Relaxed point defects in Ba7Bi4O (C2/m)

Each is one defect in a periodic cell, named by the atoms that it adds and removes. Nearby atoms may have rearranged, and its site needn't be the most stable one. Unless it was free, the lattice is the bulk crystal's, which may come from another functional.

One O vacancy (Ba28Bi16O3, charge +2), loosely relaxed in r2SCAN+rVV10:
47
Lattice="0 -11.6177 0 -7.7276 0 9.8146 -10.5777 0 -9.9376" pbc="T T T"
Ba -11.209 -2.901 -7.364
Ba -11.285 -8.72 -7.028
Bi -9.172 -11.581 -6.617
Bi -9.174 -5.841 -6.621
Ba -7.497 -8.707 -5.378
Ba -7.545 -2.9 -5.375
Ba -12.241 -5.753 -4.525
Ba -12.236 -0.064 -4.526
Bi -10.633 -8.713 -3.403
Bi -10.597 -2.909 -3.398
Ba -8.544 -5.801 -2.427
Ba -8.543 -0.005 -2.429
Bi -15.235 -11.601 -2.206
Bi -6.041 -8.713 -2.157
Bi -15.241 -5.83 -2.208
Bi -6.025 -2.901 -2.162
Ba -4.224 -11.604 -1.41
Ba -13.399 -8.711 -1.42
Ba -4.227 -5.814 -1.412
Ba -13.405 -2.907 -1.419
O -9.153 -11.6 -0.063
O -9.152 -5.825 -0.061
Ba -9.152 -2.904 -0.077
Ba -18.302 -0.39 -0.123
Ba -9.155 -8.712 -0.045
O -0.001 -2.903 0.001
Ba -14.079 -11.607 1.288
Ba -4.909 -8.714 1.301
Ba -14.081 -5.824 1.284
Ba -4.899 -2.9 1.291
Bi -12.263 -8.712 2.031
Bi -12.283 -2.906 2.04
Bi -3.064 -11.596 2.085
Bi -3.071 -5.824 2.084
Ba -9.762 -11.601 2.303
Ba -9.762 -5.824 2.306
Bi -7.68 -8.711 3.271
Bi -7.703 -2.9 3.278
Ba -6.069 -5.748 4.401
Ba -6.066 -0.048 4.403
Ba -10.805 -8.719 5.249
Ba -10.765 -2.905 5.257
Bi -9.131 -11.586 6.499
Bi -9.134 -5.843 6.496
Ba -7.022 -8.708 6.904
Ba -7.1 -2.906 7.244
Ba -7.731 -5.417 9.804

One O vacancy (Ba28Bi16O3, charge +1, atomic moments summing to 0.2 μB), relaxed in r2SCAN+rVV10:
47
Lattice="0 -11.6177 0 -7.7276 0 9.8146 -10.5777 0 -9.9376" pbc="T T T"
Ba -11.203 -2.903 -7.384
Ba -11.224 -8.716 -7.273
Bi -9.151 -11.616 -6.582
Bi -9.157 -5.803 -6.581
Ba -7.533 -8.706 -5.366
Ba -7.536 -2.901 -5.361
Ba -12.221 -5.786 -4.55
Ba -12.219 -0.031 -4.545
Bi -10.627 -8.713 -3.41
Bi -10.598 -2.908 -3.385
Ba -8.543 -11.611 -2.43
Ba -8.541 -5.811 -2.428
Bi -6.034 -8.715 -2.16
Bi -15.222 -5.812 -2.227
Bi -6.005 -2.898 -2.153
Bi -15.214 -0.002 -2.226
Ba -4.193 -11.594 -1.396
Ba -13.413 -8.713 -1.443
Ba -4.204 -5.822 -1.4
Ba -13.402 -2.907 -1.43
O -9.154 -11.598 -0.063
Ba -9.153 -8.713 -0.065
O -9.151 -5.827 -0.062
Ba -9.154 -2.904 -0.054
Ba -18.297 -0.352 -0.127
Ba -0.007 -5.457 0.003
O 0 -2.904 -0.001
Ba -14.102 -11.605 1.277
Ba -4.893 -8.712 1.318
Ba -14.114 -5.83 1.272
Ba -4.905 -2.9 1.31
Bi -12.272 -8.71 2.037
Bi -12.301 -2.909 2.028
Bi -3.085 -11.613 2.103
Bi -3.093 -5.805 2.101
Ba -9.763 -5.806 2.306
Ba -9.764 -0.004 2.304
Bi -7.677 -8.712 3.287
Bi -7.71 -2.898 3.258
Ba -6.087 -5.774 4.42
Ba -6.084 -0.023 4.425
Ba -10.774 -8.719 5.244
Ba -10.769 -2.906 5.235
Bi -9.156 -5.81 6.458
Bi -9.15 -0.003 6.456
Ba -7.081 -8.709 7.15
Ba -7.101 -2.903 7.26

One Bi vacancy (Ba28Bi15O4, charge +3), relaxed in r2SCAN+rVV10:
47
Lattice="0 -11.6177 0 -7.7276 0 9.8146 -10.5777 0 -9.9376" pbc="T T T"
O -10.526 -2.793 -9.89
Ba -11.293 -8.614 -7.594
Ba -11.302 -2.997 -7.589
Bi -9.114 -5.807 -6.652
Ba -7.395 -8.475 -5.296
Ba -7.393 -3.135 -5.305
Ba -12.131 -5.812 -4.677
Ba -12.463 -11.616 -4.512
Bi -10.502 -8.879 -3.66
Bi -10.502 -2.738 -3.671
Ba -8.592 -5.813 -2.365
Ba -8.502 -11.612 -2.343
Bi -15.081 -5.807 -2.262
Bi -6.041 -8.688 -2.1
Bi -6.039 -2.93 -2.104
Bi -15.204 -0.002 -2.123
Ba -13.242 -8.709 -1.533
Ba -13.24 -2.906 -1.533
Ba -4.245 -11.616 -1.415
Ba -4.172 -5.808 -1.391
Ba -18.215 -5.788 -0.166
Ba -0.155 -11.614 -0.129
O -18.25 -8.855 -0.081
O -9.342 -5.807 -0.072
Ba -9.191 -8.752 -0.041
Ba -9.19 -2.872 -0.024
O -9.214 -0.002 -0.035
Ba -14.047 -5.81 1.19
Ba -14.215 -0.005 1.284
Ba -4.929 -8.726 1.357
Ba -4.93 -2.897 1.358
Bi -12.366 -8.799 2.038
Bi -12.359 -2.819 2.036
Bi -3.094 -5.811 2.064
Bi -3.017 -0.002 2.13
Ba -9.804 -5.806 2.335
Ba -9.806 -0.008 2.353
Bi -7.735 -8.708 3.259
Bi -7.731 -2.902 3.257
Ba -6.187 -11.609 4.499
Ba -6.133 -5.804 4.485
Ba -10.695 -8.705 5.277
Ba -10.693 -2.923 5.273
Bi -9.103 -5.812 6.495
Bi -9.16 -0.002 6.466
Ba -7.05 -8.705 7.473
Ba -7.053 -2.903 7.467

One Bi vacancy (Ba28Bi15O4, charge +1), loosely relaxed in r2SCAN+rVV10:
47
Lattice="0 -11.6177 0 -7.7276 0 9.8146 -10.5777 0 -9.9376" pbc="T T T"
Ba -11.168 -8.703 -7.564
Ba -11.178 -2.909 -7.562
Bi -9.111 -5.806 -6.599
Ba -7.511 -8.71 -5.372
Ba -7.528 -2.897 -5.375
Ba -12.164 -5.815 -4.643
Ba -12.302 -0.002 -4.581
Bi -10.565 -8.785 -3.508
Bi -10.565 -2.835 -3.514
Ba -8.567 -5.805 -2.445
Ba -8.531 -0.005 -2.412
Bi -15.137 -5.809 -2.23
Bi -6.039 -2.907 -2.158
Bi -15.192 -0.001 -2.176
Bi -6.038 -8.705 -2.149
Ba -13.326 -8.721 -1.473
Ba -13.324 -2.897 -1.47
Ba -4.239 -11.613 -1.398
Ba -4.22 -5.802 -1.394
O -18.249 -8.77 -0.096
Ba -9.157 -8.719 -0.07
Ba -18.268 -5.797 -0.128
O -9.209 -5.806 -0.088
O -18.253 -2.871 -0.1
Ba -9.159 -2.901 -0.072
O -9.16 -0.005 -0.069
Ba -0.043 -11.615 -0.037
Ba -4.913 -8.723 1.342
Ba -14.063 -5.814 1.256
Ba -4.913 -2.895 1.341
Ba -14.255 -0.006 1.385
Bi -12.318 -8.762 2.027
Bi -12.315 -2.862 2.03
Bi -3.105 -5.809 2.072
Bi -3.047 -0.001 2.098
Ba -9.772 -5.813 2.293
Ba -9.789 -0.002 2.294
Bi -7.717 -8.712 3.261
Bi -7.715 -2.901 3.261
Ba -6.167 -11.613 4.509
Ba -6.137 -5.805 4.498
Ba -10.718 -8.711 5.244
Ba -10.722 -2.912 5.244
Bi -9.167 -11.616 6.492
Bi -9.151 -5.81 6.487
Ba -7.094 -2.914 7.449
Ba -7.092 -8.696 7.451

One Bi vacancy (Ba28Bi15O4, charge +2, atomic moments summing to 0.2 μB), relaxed in r2SCAN+rVV10:
47
Lattice="0 -11.6177 0 -7.7276 0 9.8146 -10.5777 0 -9.9376" pbc="T T T"
Ba -11.233 -8.647 -7.58
Ba -11.24 -2.961 -7.57
Bi -9.096 -5.805 -6.61
Ba -7.479 -2.978 -5.353
Ba -7.477 -8.631 -5.345
Ba -12.143 -5.815 -4.657
Ba -12.405 -0.002 -4.524
Bi -10.548 -8.828 -3.583
Bi -10.55 -2.793 -3.587
Ba -8.515 -11.615 -2.371
Ba -8.577 -5.811 -2.408
Bi -15.11 -5.808 -2.241
Bi -6.036 -2.914 -2.152
Bi -6.037 -8.7 -2.146
Bi -15.196 0 -2.147
Ba -13.293 -8.715 -1.497
Ba -13.293 -2.9 -1.496
Ba -4.236 -11.614 -1.413
Ba -4.205 -5.804 -1.408
O -18.24 -8.867 -0.079
Ba -9.18 -8.75 -0.062
Ba -18.227 -5.776 -0.146
O -9.281 -5.804 -0.088
O -18.244 -2.812 -0.082
Ba -9.182 -2.875 -0.047
O -9.188 -0.002 -0.046
Ba -14.042 -5.811 1.237
Ba -4.914 -8.72 1.341
Ba -4.917 -2.898 1.342
Ba -14.238 -0.005 1.322
Bi -12.342 -8.786 2.035
Bi -12.337 -2.833 2.036
Bi -3.079 -5.808 2.066
Bi -3.03 0 2.12
Ba -9.781 -5.806 2.301
Ba -9.798 -0.01 2.335
Bi -7.715 -8.707 3.256
Bi -7.715 -2.905 3.259
Ba -6.176 -11.61 4.505
Ba -6.136 -5.806 4.5
Ba -10.709 -8.701 5.264
Ba -10.712 -2.923 5.258
Bi -9.125 -5.809 6.503
Bi -9.168 -0.001 6.47
Ba -7.072 -8.708 7.472
Ba -7.072 -2.895 7.458
Ba -7.816 -0.003 9.724

One Ba vacancy (Ba27Bi16O4, charge -2), loosely relaxed in r2SCAN+rVV10:
47
Lattice="0 -11.6177 0 -7.7276 0 9.8146 -10.5777 0 -9.9376" pbc="T T T"
Ba -11.111 -9.034 -7.74
Ba -11.112 -2.584 -7.742
Bi -9.114 -5.807 -6.595
Bi -9.008 -0.001 -6.403
Ba -7.533 -8.663 -5.341
Ba -7.539 -2.952 -5.332
Ba -12.094 -5.812 -4.73
Ba -12.103 -0.01 -4.621
Bi -10.551 -8.7 -3.381
Bi -10.546 -2.928 -3.376
Ba -8.524 -5.8 -2.419
Ba -8.468 -0.01 -2.432
Bi -15.161 -5.808 -2.259
Bi -15.082 0.001 -2.324
Bi -5.973 -8.739 -2.111
Bi -5.974 -2.878 -2.107
Ba -13.376 -8.681 -1.519
Ba -13.374 -2.934 -1.517
Ba -4.189 -5.806 -1.352
Ba -4.039 -11.616 -1.291
O -9.151 -5.811 -0.066
Ba -9.151 -2.879 -0.075
O -9.15 -0.002 -0.066
Ba -9.152 -8.742 -0.049
Ba -14.113 -5.815 1.224
Ba -14.263 -0.004 1.167
Ba -4.93 -8.688 1.386
Ba -4.928 -2.938 1.389
Bi -12.33 -8.743 1.975
Bi -12.33 -2.882 1.979
Bi -3.142 -5.812 2.127
Bi -3.223 -0.003 2.19
Ba -9.832 -11.613 2.3
Ba -9.777 -5.818 2.287
Bi -7.757 -8.694 3.243
Bi -7.752 -2.92 3.253
Ba -6.197 -11.61 4.485
Ba -6.208 -5.807 4.597
Ba -10.764 -8.668 5.198
Ba -10.768 -2.958 5.205
Bi -9.297 -0.002 6.271
Bi -9.19 -5.813 6.462
Ba -7.192 -9.034 7.612
Ba -7.192 -2.583 7.607
O -7.725 -8.373 9.813
Ba -7.727 -5.808 9.811
O -7.731 -3.241 9.807

One interstitial O atom (Ba28Bi16O5, charge -2), loosely relaxed in r2SCAN+rVV10:
49
Lattice="0 -11.6177 0 -7.7276 0 9.8146 -10.5777 0 -9.9376" pbc="T T T"
O -10.56 -8.757 -9.858
Ba -11.006 -2.892 -7.524
Ba -11.245 -8.7 -7.438
Bi -9.15 -5.787 -6.591
Bi -9.128 -0.03 -6.588
O -13.097 -2.906 -5.86
Ba -7.578 -8.714 -5.439
Ba -7.539 -2.912 -5.332
Ba -12.467 -5.156 -4.844
Ba -12.454 -0.656 -4.836
Bi -10.681 -8.74 -3.573
Bi -10.393 -2.92 -3.107
Ba -8.682 -11.562 -2.517
Ba -8.702 -5.903 -2.526
Bi -6.058 -8.732 -2.276
Bi -5.945 -2.919 -2.265
Bi -15.233 -5.754 -2.219
Bi -15.228 -0.058 -2.214
Ba -13.378 -8.711 -1.676
Ba -4.36 -5.767 -1.352
Ba -13.262 -2.906 -1.36
Ba -4.346 -0.072 -1.347
O -9.023 -11.566 -0.066
Ba -9.146 -8.729 -0.126
O -9.029 -5.901 -0.069
Ba -0.108 -11.6 0.032
Ba -0.128 -5.783 0.04
Ba -8.653 -2.934 -0.04
O -0.086 -2.943 -0.048
Ba -5.149 -8.729 1.194
Ba -14.149 -5.83 1.229
Ba -14.131 -0.003 1.231
Bi -12.308 -8.719 1.925
Bi -3.159 -6.124 1.948
Bi -3.144 -11.32 1.952
Bi -12.267 -2.921 2.04
Ba -9.822 -5.795 2.226
Ba -9.811 -0.054 2.224
Ba -4.267 -2.91 2.327
Bi -7.858 -8.726 3.265
Bi -7.634 -2.915 3.355
Ba -6.263 -11.519 4.531
Ba -6.268 -5.92 4.524
Ba -10.812 -8.733 5.221
Ba -10.704 -2.92 5.248
Bi -9.239 -11.595 6.51
Bi -9.247 -5.854 6.506
Ba -7.114 -2.901 7.442
Ba -7.156 -8.708 7.557

One interstitial Bi atom (Ba28Bi17O4, charge +1), loosely relaxed in r2SCAN+rVV10:
49
Lattice="0 -11.6177 0 -7.7276 0 9.8146 -10.5777 0 -9.9376" pbc="T T T"
Ba -11.184 -2.962 -7.607
Ba -11.203 -8.804 -7.547
Bi -9.066 -0.045 -6.672
Bi -9.284 -5.927 -6.349
Ba -7.498 -8.839 -5.358
Ba -7.57 -2.91 -5.438
Ba -12.384 -5.944 -4.718
Ba -12.254 -0.158 -4.697
Bi -10.791 -8.841 -3.345
Bi -10.7 -3.108 -3.339
Bi -13.94 -8.995 -2.682
Ba -8.683 -0.124 -2.51
Ba -8.445 -5.869 -2.439
Bi -15.329 -0.216 -2.327
Bi -15.197 -5.865 -2.169
Bi -6.123 -2.989 -2.165
Bi -6.077 -8.817 -2.126
Ba -4.254 -5.87 -1.42
Ba -13.518 -2.935 -1.433
Ba -4.277 -0.119 -1.435
Ba -11.843 -6.723 -0.799
O -9.449 -6.393 -0.171
Ba -0.068 -11.543 -0.02
Ba -8.976 -9.05 0.008
O -0.001 -9.03 0.002
Ba -0.082 -5.893 0.01
O -0.018 -3.386 0.004
Ba -9.266 -2.696 0.003
O -9.248 -0.158 -0.023
Ba -14.038 -11.218 0.89
Ba -4.989 -2.997 1.318
Ba -4.888 -8.816 1.386
Ba -14.44 -5.923 1.429
Bi -12.416 -2.99 1.929
Bi -3.176 -5.875 2.031
Bi -3.13 -0.134 2.033
Bi -12.249 -8.579 2.225
Ba -9.642 -5.916 2.336
Ba -9.908 -0.045 2.469
Bi -7.697 -8.795 3.324
Bi -7.769 -2.991 3.263
Ba -6.152 -0.088 4.433
Ba -6.125 -5.886 4.535
Ba -10.824 -3.051 5.189
Ba -10.728 -8.772 5.363
Bi -9.228 -0.127 6.422
Bi -9.181 -5.883 6.466
Ba -7.055 -8.771 7.425
Ba -7.244 -2.989 7.45

One interstitial Bi atom (Ba28Bi17O4, charge +3), loosely relaxed in r2SCAN+rVV10:
49
Lattice="0 -11.6177 0 -7.7276 0 9.8146 -10.5777 0 -9.9376" pbc="T T T"
O -10.564 -2.895 -9.89
Ba -10.647 -0.33 -9.809
Ba -11.129 -8.748 -7.665
Ba -11.235 -3.013 -7.435
Bi -9.125 -5.886 -6.663
Bi -9.153 -0.001 -6.603
Ba -7.485 -8.754 -5.369
Ba -7.607 -2.931 -5.421
Ba -12.092 -11.607 -4.578
Ba -12.055 -5.879 -4.602
Bi -10.417 -8.715 -3.356
Bi -10.538 -2.933 -3.411
Ba -8.444 -5.76 -2.475
Ba -8.495 -0.002 -2.36
Bi -15.133 -11.579 -2.152
Bi -5.815 -8.704 -2.168
Bi -15.072 -5.807 -2.189
Bi -6.079 -2.963 -2.082
Ba -4.046 -5.698 -1.524
Ba -13.18 -8.708 -1.428
Ba -13.29 -2.882 -1.447
Bi -2.205 -8.847 -1.184
Ba -4.374 -0.125 -1.118
Ba -9.206 -2.949 -0.076
Ba -8.921 -8.445 -0.015
O -9.012 -5.927 -0.038
O -8.994 -0.432 0.007
Ba -14.083 -11.6 1.292
Ba -14.029 -5.817 1.286
Ba -4.834 -8.816 1.407
Ba -5.188 -3.114 1.525
Bi -12.18 -8.724 1.981
Bi -3.049 -5.837 1.998
Bi -12.251 -2.875 2.072
Ba -9.747 -11.551 2.239
Ba -9.827 -5.791 2.316
Bi -3.238 -0.284 2.267
Bi -7.622 -8.738 3.359
Bi -7.882 -3.102 3.908
Ba -5.799 -5.967 4.482
Ba -6.06 -0.002 4.603
Ba -10.663 -8.552 5.091
Ba -11.101 -2.521 5.37
Bi -8.962 -5.33 6.022
Bi -9.228 -11.363 6.692
Ba -6.696 -8.68 7.354
Ba -6.843 -2.842 7.517
O -7.847 -8.446 9.585
Ba -7.673 -5.679 9.738

One interstitial Bi atom (Ba28Bi17O4, charge -1), loosely relaxed in r2SCAN+rVV10:
49
Lattice="0 -11.6177 0 -7.7276 0 9.8146 -10.5777 0 -9.9376" pbc="T T T"
Ba -11.076 -2.886 -7.571
Ba -11.046 -8.75 -7.538
Bi -9.091 -11.608 -6.587
Bi -9.106 -5.824 -6.524
Ba -7.534 -8.709 -5.317
Ba -7.47 -2.958 -5.311
Ba -12.206 -5.83 -4.677
Ba -12.243 -0.038 -4.597
Bi -10.541 -2.855 -3.676
Bi -10.589 -8.748 -3.385
Ba -8.555 -0.165 -2.6
Bi -5.935 -9.036 -2.269
Bi -15.126 -5.779 -2.228
Bi -15.08 -0.04 -2.234
Ba -8.989 -5.711 -2.141
Bi -6.026 -3.008 -2.065
Ba -13.354 -8.696 -1.436
Ba -4.411 -5.987 -1.374
Ba -4.116 -0.162 -1.405
Ba -12.52 -3.497 -1.114
O -10.498 -4.799 -0.312
Ba -8.998 -9.191 -0.189
O -18.2 -2.72 -0.152
O -18.237 -8.659 -0.105
Ba -0.022 -5.807 -0.004
O -9.153 -0.1 -0.045
Ba -8.926 -2.696 0.106
Bi -7.132 -6.342 0.971
Ba -14.134 -0.042 1.182
Ba -4.675 -8.75 1.294
Ba -14.179 -5.781 1.313
Ba -4.952 -3.163 1.462
Bi -12.3 -8.714 1.993
Bi -2.882 -5.866 2.098
Ba -10.251 -5.643 2.061
Bi -3.105 -0.152 2.074
Bi -12.356 -2.738 2.365
Ba -9.916 -0.002 2.426
Bi -7.721 -8.608 3.122
Bi -7.716 -2.691 3.484
Ba -6.029 -11.492 4.461
Ba -6.294 -5.7 4.5
Ba -10.776 -8.616 5.244
Ba -10.616 -2.896 5.42
Bi -9.077 -11.426 6.381
Bi -9.191 -5.817 6.578
Ba -7.013 -8.679 7.498
Ba -6.793 -2.856 7.481
Ba -7.717 -0.012 9.798

One interstitial Bi atom (Ba28Bi17O4, charge -3), relaxed in r2SCAN+rVV10:
49
Lattice="0 -11.6177 0 -7.7276 0 9.8146 -10.5777 0 -9.9376" pbc="T T T"
Ba -11.211 -8.711 -7.614
Ba -11.245 -2.912 -7.576
Bi -9.131 -5.797 -6.609
Bi -9.122 -0.03 -6.607
Ba -7.602 -8.719 -5.415
Ba -7.55 -2.915 -5.357
Ba -12.251 -5.683 -4.719
Ba -12.247 -0.148 -4.717
Bi -10.637 -8.722 -3.478
Bi -10.427 -2.917 -3.346
Ba -8.576 -11.616 -2.458
Ba -8.576 -5.827 -2.455
Bi -6.032 -8.726 -2.244
Bi -15.237 -5.993 -2.052
Bi -5.989 -2.912 -2.125
Bi -15.23 -11.46 -2.042
Ba -13.489 -2.919 -1.759
Ba -13.298 -8.719 -1.404
Ba -4.227 -5.809 -1.448
Ba -4.221 -0.016 -1.437
O -9.15 -11.559 -0.075
Ba -9.147 -8.726 -0.063
O -9.145 -5.889 -0.073
Ba -9.151 -2.912 -0.084
Ba -4.994 -8.73 1.25
Ba -14.056 -5.812 1.28
Ba -14.047 -0.02 1.286
Ba -4.803 -2.909 1.579
Bi -3.044 -11.457 1.89
Bi -3.047 -5.988 1.872
Bi -12.299 -2.917 1.976
Bi -12.254 -8.72 2.09
Ba -9.691 -11.597 2.319
Ba -9.692 -5.85 2.317
Bi -7.855 -2.91 3.184
Bi -7.654 -8.724 3.323
Ba -6.022 -5.679 4.554
Ba -6.01 -0.146 4.555
Bi -3.845 -2.914 4.88
Ba -10.74 -2.916 5.205
Ba -10.679 -8.725 5.25
Bi -9.155 -5.801 6.442
Bi -9.152 -0.03 6.444
Ba -7.073 -8.715 7.439
Ba -7.049 -2.915 7.412
Ba -7.717 -11.614 9.803
O -7.714 -8.737 9.791
Ba -7.719 -5.812 9.789
O -7.719 -2.93 9.791

One interstitial Bi atom (Ba28Bi17O4, charge +2, atomic moments summing to 0.6 μB), loosely relaxed in r2SCAN+rVV10:
49
Lattice="0 -11.6177 0 -7.7276 0 9.8146 -10.5777 0 -9.9376" pbc="T T T"
Ba -11.174 -2.976 -7.647
Ba -11.239 -8.807 -7.524
Bi -9.098 -0.048 -6.625
Bi -9.283 -5.981 -6.321
Ba -7.438 -8.863 -5.38
Ba -7.607 -2.939 -5.403
Ba -12.367 -5.817 -4.762
Ba -12.204 -0.212 -4.702
Bi -10.823 -8.807 -3.364
Bi -10.702 -3.103 -3.28
Bi -13.947 -8.904 -3.017
Ba -8.666 -0.13 -2.49
Ba -8.417 -5.861 -2.423
Bi -15.292 -0.076 -2.28
Bi -6.126 -2.985 -2.161
Bi -6.083 -8.818 -2.123
Bi -15.2 -5.985 -2.14
Ba -4.245 -5.869 -1.419
Ba -13.578 -2.922 -1.439
Ba -4.271 -0.116 -1.417
Ba -11.818 -6.663 -0.796
O -9.437 -6.387 -0.163
O -18.273 -3.41 -0.141
Ba -0.078 -11.518 0.008
Ba -8.99 -9.049 0.042
O -0.041 -9.013 0.015
Ba -0.083 -5.919 0.009
Ba -9.258 -2.7 0.005
O -9.238 -0.16 -0.013
Ba -14.033 -11.327 1.008
Ba -5.007 -2.993 1.321
Ba -4.882 -8.82 1.388
Ba -14.43 -5.937 1.476
Bi -12.426 -3.015 1.922
Bi -3.175 -5.86 2.011
Bi -3.121 -0.151 2.047
Bi -12.239 -8.605 2.166
Ba -9.637 -5.916 2.348
Ba -9.876 -0.041 2.475
Bi -7.697 -8.797 3.328
Bi -7.768 -2.996 3.292
Ba -6.135 -0.084 4.442
Ba -6.128 -5.906 4.513
Ba -10.853 -3.046 5.174
Ba -10.739 -8.772 5.337
Bi -9.225 -0.121 6.432
Bi -9.172 -5.882 6.458
Ba -7.126 -8.78 7.425
Ba -7.271 -2.972 7.421

One interstitial Bi atom (Ba28Bi17O4, charge -2, atomic moments summing to 0.6 μB), loosely relaxed in r2SCAN+rVV10:
49
Lattice="0 -11.6177 0 -7.7276 0 9.8146 -10.5777 0 -9.9376" pbc="T T T"
Ba -11.202 -8.705 -7.611
Ba -11.243 -2.917 -7.593
Bi -9.13 -5.787 -6.593
Bi -9.125 -0.038 -6.588
Ba -7.597 -8.719 -5.419
Ba -7.549 -2.913 -5.364
Ba -12.285 -5.77 -4.725
Ba -12.283 -0.068 -4.723
Bi -10.626 -8.725 -3.459
Bi -10.554 -2.919 -3.361
Ba -8.596 -11.602 -2.468
Ba -8.592 -5.843 -2.466
Bi -6.045 -8.724 -2.253
Bi -6.027 -2.915 -2.132
Bi -15.227 -11.457 -2.042
Bi -15.22 -5.991 -2.048
Ba -13.532 -2.914 -1.671
Ba -4.23 -5.817 -1.461
Ba -4.231 -0.009 -1.459
Ba -13.299 -8.722 -1.39
O -9.144 -11.562 -0.077
Ba -9.143 -8.725 -0.085
O -9.143 -5.888 -0.077
Ba -9.147 -2.913 -0.075
Ba -4.984 -8.725 1.231
Ba -14.051 -5.818 1.298
Ba -14.05 -0.013 1.299
Ba -4.753 -2.916 1.509
Bi -3.062 -11.456 1.886
Bi -3.055 -5.99 1.878
Bi -12.256 -2.913 1.977
Bi -12.239 -8.722 2.097
Ba -9.688 -11.611 2.316
Ba -9.686 -5.837 2.315
Bi -7.727 -2.91 3.204
Bi -7.65 -8.722 3.306
Ba -5.995 -5.759 4.562
Ba -5.993 -0.061 4.564
Bi -3.848 -2.915 4.887
Ba -10.736 -2.915 5.205
Ba -10.688 -8.727 5.263
Bi -9.156 -5.79 6.425
Bi -9.151 -0.04 6.432
Ba -7.078 -8.729 7.446
Ba -7.042 -2.9 7.429
Ba -7.71 -11.595 9.782
O -7.714 -8.744 9.795
Ba -7.719 -5.819 9.806
O -7.716 -2.937 9.793

One interstitial Ba atom (Ba29Bi16O4, charge +2), loosely relaxed in r2SCAN+rVV10:
49
Lattice="0 -11.6177 0 -7.7276 0 9.8146 -10.5777 0 -9.9376" pbc="T T T"
Ba -10.571 -0.037 -9.909
Ba -11.062 -8.757 -7.521
Ba -11.076 -2.939 -7.519
Bi -9.154 -5.848 -6.518
Bi -9.095 -0.038 -6.508
Ba -7.507 -8.731 -5.279
Ba -7.51 -2.971 -5.292
Ba -12.263 -5.862 -4.674
Ba -12.23 -0.047 -4.609
Bi -10.661 -8.769 -3.41
Bi -10.671 -2.95 -3.429
Ba -8.838 -5.844 -2.514
Ba -8.608 -0.108 -2.509
Bi -15.225 -0.04 -2.256
Bi -15.189 -5.849 -2.161
Bi -6.088 -8.627 -1.986
Bi -6.069 -3.049 -2.011
Ba -3.998 -5.842 -1.607
Ba -4.284 -0.021 -1.471
Ba -13.422 -8.763 -1.437
Ba -13.417 -2.934 -1.439
Ba -9.318 -9.068 -0.09
O -18.285 -8.732 -0.107
O -18.289 -2.958 -0.11
Ba -9.333 -2.806 -0.108
O -9.277 -0.026 -0.071
Ba -0.026 -5.831 0.034
O -9.128 -5.605 0.041
Ba -6.823 -5.866 0.729
Ba -14.183 -5.864 1.292
Ba -14.129 -0.044 1.278
Ba -4.688 -8.894 1.37
Ba -4.705 -2.766 1.37
Bi -3.153 -5.824 2.028
Bi -12.331 -8.779 2.058
Bi -12.347 -2.933 2.077
Bi -2.961 -0.028 2.099
Ba -10.158 -5.841 2.365
Ba -9.784 -0.089 2.383
Bi -7.665 -8.645 3.11
Bi -7.638 -3.033 3.152
Ba -6.173 -0.014 4.464
Ba -6.054 -5.84 4.63
Ba -10.66 -8.752 5.199
Ba -10.681 -2.941 5.234
Bi -9.046 -5.846 6.343
Bi -9.175 -0.031 6.433
Ba -7.09 -8.741 7.486
Ba -7.087 -2.943 7.475

One interstitial Ba atom (Ba29Bi16O4, charge +1, atomic moments summing to 0.2 μB), relaxed in r2SCAN+rVV10:
49
Lattice="0 -11.6177 0 -7.7276 0 9.8146 -10.5777 0 -9.9376" pbc="T T T"
Ba -10.594 -5.832 -9.911
O -10.566 -2.979 -9.926
Ba -11.049 -8.743 -7.52
Ba -11.063 -2.949 -7.515
Bi -9.108 -5.846 -6.478
Bi -9.154 -0.037 -6.53
Ba -7.454 -8.81 -5.258
Ba -7.454 -2.885 -5.284
Ba -12.249 -5.866 -4.664
Ba -12.233 -0.037 -4.611
Bi -10.641 -8.777 -3.406
Bi -10.665 -2.941 -3.443
Ba -8.812 -5.843 -2.517
Ba -8.563 -0.084 -2.52
Bi -15.191 -5.848 -2.179
Bi -15.202 -0.037 -2.219
Bi -6.082 -3.115 -1.962
Bi -6.122 -8.573 -1.925
Ba -4.359 -0.022 -1.657
Ba -3.988 -5.853 -1.569
Ba -13.419 -8.759 -1.449
Ba -13.419 -2.932 -1.448
Ba -9.309 -9.084 -0.094
O -18.288 -8.727 -0.11
Ba -9.313 -2.802 -0.071
O -9.267 -0.032 -0.068
O -9.112 -5.577 0.039
Ba -0.009 -0.039 0.012
Ba -6.821 -5.861 0.755
Ba -14.191 -5.859 1.285
Ba -4.692 -8.904 1.375
Ba -4.712 -2.768 1.364
Ba -14.106 -0.037 1.373
Bi -12.322 -8.73 2.014
Bi -3.156 -5.829 2.041
Bi -12.337 -2.971 2.026
Bi -2.979 -0.029 2.09
Ba -10.143 -5.825 2.364
Ba -9.826 -0.104 2.395
Bi -7.67 -8.65 3.115
Bi -7.655 -3.027 3.151
Ba -6.164 -0.022 4.483
Ba -6.064 -5.839 4.616
Ba -10.727 -8.827 5.194
Ba -10.745 -2.878 5.226
Bi -9.087 -5.852 6.303
Bi -9.119 -0.036 6.457
Ba -7.101 -8.75 7.478
Ba -7.099 -2.936 7.471
